Relaxed surfaces of ThV26 (Im-3m)

Miller indices refer to the conventional cell with roughly a = 9.1 Å. A slab's termination, or an adsorbate's site, needn't be the most stable one. Unless it was free, the lattice is the bulk crystal's, which may come from another functional.

A (110) slab (2 Th and 52 V atoms, net moment 2.7 μB), relaxed in r2SCAN with the first 18 atoms held:
54
Lattice="7.8482 0 0 2.743 7.5538 0 0 0 26.2694" pbc="T T F"
Th 0 0 12.071
V 5.097 0.024 12.071
V 3.539 2.504 12.071
V 0.956 2.632 12.071
V 6.107 2.592 12.071
V 1.787 4.922 12.071
V 4.484 4.962 12.071
V 7.053 5.05 12.071
V 5.494 7.53 12.071
V 4.38 1.259 14.201
V 2.689 3.785 14.211
V 5.296 3.777 14.199
V 7.902 3.769 14.211
V 6.211 6.294 14.201
V 1.814 1.301 14.254
V 6.942 1.304 14.318
V 3.65 6.25 14.318
V 8.778 6.253 14.254
V 0.012 0.022 7.894
V 2.619 0.014 7.883
V 3.504 2.477 7.925
V 0.992 2.6 7.936
V 6.111 2.594 7.903
V 4.455 5.008 7.905
V 9.617 5.012 7.917
V 7.919 7.527 7.913
V 7.091 5.068 7.95
V 6.942 1.327 9.792
V 3.657 6.23 9.833
V 1.82 1.293 9.888
V 4.357 1.274 9.918
V 2.686 3.79 9.924
V 5.293 3.779 9.934
V 7.902 3.787 9.927
V 6.206 6.287 9.927
V 8.766 6.268 9.893
V 0.001 0 16.313
V 2.609 0 16.301
V 5.242 0 16.299
V 0.933 2.512 16.295
V 3.527 2.507 16.292
V 6.164 2.536 16.321
V 4.429 5.017 16.322
V 7.066 5.046 16.293
V 9.659 5.04 16.294
V 4.315 1.185 18.247
V 6.278 6.368 18.247
V 6.976 1.198 18.334
V 2.577 3.797 18.266
V 8.02 3.756 18.265
V 3.621 6.357 18.331
V 1.78 1.28 18.358
V 8.81 6.274 18.359
Th 5.301 3.777 19.098

A (100) slab (3 Th and 78 V atoms, net moment 1.5 μB), relaxed in r2SCAN with the first 27 atoms held:
81
Lattice="9.1172 0 0 0.1639 9.1157 0 0 0 27.8719" pbc="T T F"
V 1.466 1.44 12.367
V 4.496 1.356 12.39
V 7.544 1.438 12.384
V 1.436 4.471 12.39
Th 4.559 4.477 12.384
V 7.681 4.484 12.377
V 1.573 7.517 12.384
V 7.651 7.515 12.4
V 4.621 7.599 12.377
V 9.18 9.016 13.819
V 9.046 2.93 13.903
V 9.117 5.969 13.901
V 3.093 8.992 13.903
V 6.132 9.008 13.901
V 2.913 2.861 13.971
V 6.119 2.861 13.972
V 6.147 6.037 14.001
V 2.97 6.067 13.972
V 7.529 7.395 15.323
V 4.466 1.386 15.421
V 1.481 1.455 15.353
V 7.393 1.455 15.353
V 1.466 4.44 15.421
V 7.544 4.424 15.423
V 1.588 7.365 15.353
V 4.559 7.463 15.423
V 4.496 4.416 15.505
Th 9.23 9.065 7.316
V 6.061 2.908 7.926
V 3.016 6.008 7.926
V 3.014 2.96 7.952
V 9.113 3.091 8.007
V 9.175 5.931 8.032
V 6.207 6.097 7.96
V 3.255 9.056 8.007
V 6.095 9.067 8.032
V 4.591 4.509 9.266
V 1.486 1.459 9.358
V 4.534 1.488 9.382
V 7.545 1.506 9.359
V 1.569 4.507 9.382
V 7.591 4.488 9.37
V 1.641 7.517 9.359
V 4.623 7.509 9.37
V 7.659 7.522 9.366
V 2.957 2.904 10.767
V 6.139 2.902 10.778
V 3.012 6.086 10.778
V 6.183 6.073 10.79
V 9.208 9.044 10.849
V 9.104 2.966 10.855
V 9.165 6.026 10.866
V 3.13 9.049 10.855
V 6.19 9.055 10.866
V 9.015 2.964 16.949
V 9.056 5.85 16.944
V 6.011 8.95 16.944
V 3.126 8.96 16.949
Th 9.14 8.977 16.887
V 2.954 2.902 16.955
V 5.975 2.9 16.964
V 3.007 5.922 16.964
V 6.024 5.917 16.952
V 4.427 1.374 18.446
V 1.453 4.401 18.446
V 1.447 1.421 18.505
V 7.382 1.438 18.53
V 4.49 4.41 18.454
V 7.503 4.386 18.458
V 1.57 7.355 18.53
V 4.52 7.423 18.458
V 7.512 7.378 18.494
V 5.921 2.823 19.835
V 2.927 2.875 19.813
V 9.075 2.923 19.825
V 2.929 5.869 19.835
V 9.046 5.877 19.833
V 6.077 5.968 19.807
V 6.038 8.939 19.833
V 3.086 9.021 19.825
V 9.011 8.85 20.002

A (310) slab (4 Th and 104 V atoms), relaxed in r2SCAN:
108
Lattice="9.1172 0 0 4.2307 14.4894 0 0 0 26.2194" pbc="T T F"
V 6.082 3.877 8.016
V 9.16 3.918 8.006
V 7.458 8.804 8.023
V 10.601 8.827 8.001
V 8.929 13.583 7.997
V 5.979 13.855 7.954
V 11.872 13.874 7.965
V 3.047 3.874 8.056
V 4.422 8.445 8.104
Th 4.382 11.415 8.153
V 9.064 6.736 8.788
V 1.532 1.872 8.881
V 4.548 1.873 8.886
V 7.657 1.897 8.868
V 2.94 6.649 8.913
V 6.024 6.632 8.914
V 7.529 11.5 8.936
V 10.378 11.55 8.856
V 1.595 4.639 9.741
V 7.533 4.607 9.722
V 4.556 4.669 9.797
V 5.995 9.466 9.837
V 9.019 9.492 9.815
V 4.334 14.36 9.793
V 7.394 14.365 9.783
V 10.418 14.364 9.787
V 2.894 9.496 9.851
V 9.155 2.69 10.71
V 3.096 2.76 10.701
V 6.124 2.76 10.705
V 7.513 7.649 10.703
V 10.65 7.659 10.737
V 5.886 12.426 10.664
V 8.955 12.428 10.706
V 11.988 12.39 10.678
V 4.5 7.586 10.786
V 4.678 0.858 11.576
V 1.626 0.789 11.667
V 7.71 0.795 11.669
V 3.12 5.633 11.729
V 5.996 5.644 11.716
V 4.45 10.455 11.685
V 7.477 10.475 11.693
V 10.534 10.475 11.694
Th 9.12 5.614 11.768
V 7.355 13.279 12.501
V 10.559 13.306 12.487
V 4.624 3.695 12.64
V 4.387 13.33 12.581
V 1.643 3.602 12.692
V 7.554 3.597 12.686
V 3.013 8.537 12.675
V 6.023 8.516 12.68
V 9.062 8.586 12.659
V 3.08 1.831 13.529
V 6.287 1.836 13.536
V 5.941 11.386 13.546
V 12.048 11.407 13.541
V 9.216 1.738 13.581
V 4.567 6.592 13.64
V 9.009 11.336 13.562
V 7.512 6.617 13.735
V 10.716 6.643 13.721
V 7.538 9.447 14.527
V 10.594 9.447 14.529
V 4.504 9.467 14.537
V 5.833 14.29 14.492
Th 8.951 14.308 14.453
V 12.075 14.278 14.505
V 3.097 4.644 14.554
V 6.131 4.638 14.553
V 9.163 4.575 14.646
V 4.454 12.337 15.436
V 1.628 2.673 15.521
V 4.685 2.743 15.511
V 7.716 2.673 15.516
V 6.083 7.532 15.544
V 9.116 7.494 15.515
V 7.421 12.263 15.485
V 10.559 12.273 15.519
V 3.068 7.496 15.558
V 9.284 0.764 16.424
V 4.62 5.562 16.428
V 7.654 5.558 16.434
V 10.677 5.557 16.438
V 6.06 10.426 16.371
V 9.052 10.43 16.406
V 12.076 10.456 16.385
V 3.128 0.794 16.481
V 6.307 0.826 16.5
V 3.191 3.561 17.341
V 9.292 3.56 17.336
V 10.542 8.422 17.286
V 6.014 13.273 17.308
V 12.047 13.29 17.308
V 6.184 3.535 17.353
V 7.694 8.372 17.366
V 9.007 13.187 17.433
Th 4.572 8.507 18.068
V 4.532 11.477 18.117
V 4.681 1.515 18.216
V 1.676 1.558 18.165
V 7.758 1.556 18.206
V 9.142 6.339 18.224
V 7.47 11.095 18.22
V 10.613 11.119 18.199
V 6.199 6.048 18.257
V 2.975 6.067 18.267

A (211) slab (3 Th and 78 V atoms, net moment 1.5 μB), relaxed in r2SCAN with the first 36 atoms held:
81
Lattice="8.0364 0 0 0 12.7772 0 0 0 26.6665" pbc="T T F"
V 0.916 6.389 11.357
V 6.194 6.389 11.43
V 0.882 2.14 11.498
V 3.516 2.183 11.523
V 3.561 6.389 11.48
V 0.882 10.637 11.498
V 3.516 10.594 11.523
V 6.274 2.247 11.56
V 6.274 10.53 11.56
V 1.797 0 12.734
V 7.12 4.142 12.654
V 1.842 4.205 12.691
V 4.475 4.248 12.715
V 4.475 8.529 12.715
V 1.842 8.572 12.691
V 7.12 8.635 12.654
V 7.2 0 12.784
V 4.441 0 12.857
V 2.679 2.13 13.95
V 2.679 10.647 13.95
V 0 2.128 13.951
V 5.358 2.13 13.953
Th 0 6.389 13.951
V 2.8 6.389 13.951
V 5.237 6.389 13.951
V 0 10.649 13.951
V 5.358 10.647 13.953
V 3.595 0 15.045
V 0.837 0 15.118
V 6.24 0 15.168
V 0.916 4.142 15.248
V 3.561 4.248 15.187
V 6.194 4.205 15.212
V 3.561 8.529 15.187
V 0.916 8.635 15.248
V 6.194 8.572 15.212
V 6.162 4.341 7.943
V 6.162 8.436 7.943
V 0.801 4.288 7.955
V 3.478 4.42 7.954
V 3.478 8.357 7.954
V 0.801 8.489 7.955
V 1.76 2.146 9.114
V 7.194 2.253 9.117
V 4.385 2.411 9.065
V 1.834 6.389 9.092
V 4.519 6.389 9.139
V 7.181 6.389 9.095
V 4.385 10.366 9.065
V 7.194 10.524 9.117
V 1.76 10.631 9.114
Th 5.362 0 9.887
V 2.664 4.283 10.259
V 5.348 4.299 10.266
V 8.029 4.258 10.256
V 2.664 8.495 10.259
V 5.348 8.478 10.266
V 8.029 8.519 10.256
V 0.119 0 10.382
V 2.541 0 10.357
V 4.472 2.117 16.299
V 7.134 2.126 16.336
V 1.782 2.174 16.293
V 1.782 10.603 16.293
V 4.472 10.66 16.299
V 7.134 10.651 16.336
V 4.445 6.389 16.414
V 1.817 6.389 16.459
V 7.093 6.389 16.523
V 0.036 0 17.379
V 5.575 0 17.442
V 2.695 4.243 17.541
V 5.329 4.234 17.547
V 2.695 8.535 17.541
V 5.329 8.543 17.547
V 0.008 4.254 17.554
V 0.008 8.523 17.554
Th 2.886 0 17.963
V 0.93 6.389 18.724
V 3.604 6.389 18.684
V 6.273 6.389 18.717
